Relaxed surfaces of Co2PO5 (I41/amd)

Miller indices refer to the conventional cell with roughly a = 5.4 Å, c = 12.5 Å. A slab's termination, or an adsorbate's site, needn't be the most stable one. Unless it was free, the lattice is the bulk crystal's, which may come from another functional.

A (001) slab (8 Co, 20 O and 4 P atoms, net moment 1 μB), relaxed in r2SCAN with the first 12 atoms held:
32
Lattice="5.3342 0 0 0 5.3342 0 0 0 25.3972" pbc="T T F"
O 0 2.708 10.708
O 0 5.293 10.708
O 2.667 1.334 11.533
P 0 4.001 11.533
O 1.293 4.001 12.357
O 4.042 4.001 12.357
Co 2.667 0 13.04
Co 2.667 2.667 13.04
O 1.293 1.334 13.723
O 4.042 1.334 13.723
P 0 1.334 14.548
O 2.667 4.001 14.548
O 1.446 4.001 7.173
O 3.889 4.001 7.173
Co 0 2.731 7.464
Co 0 5.27 7.464
P 2.667 4.001 8.167
O 0 1.334 8.596
O 2.667 2.718 8.981
O 2.667 5.284 8.981
Co 1.397 1.334 10.083
Co 3.938 1.334 10.083
O 0 0.015 15.311
O 0 2.653 15.311
Co 1.342 4.001 16.071
Co 3.992 4.001 16.071
O 2.667 0.059 16.705
O 2.667 2.608 16.705
O 0 4.001 17.275
P 2.667 1.334 17.64
O 1.454 1.334 18.535
O 3.881 1.334 18.535
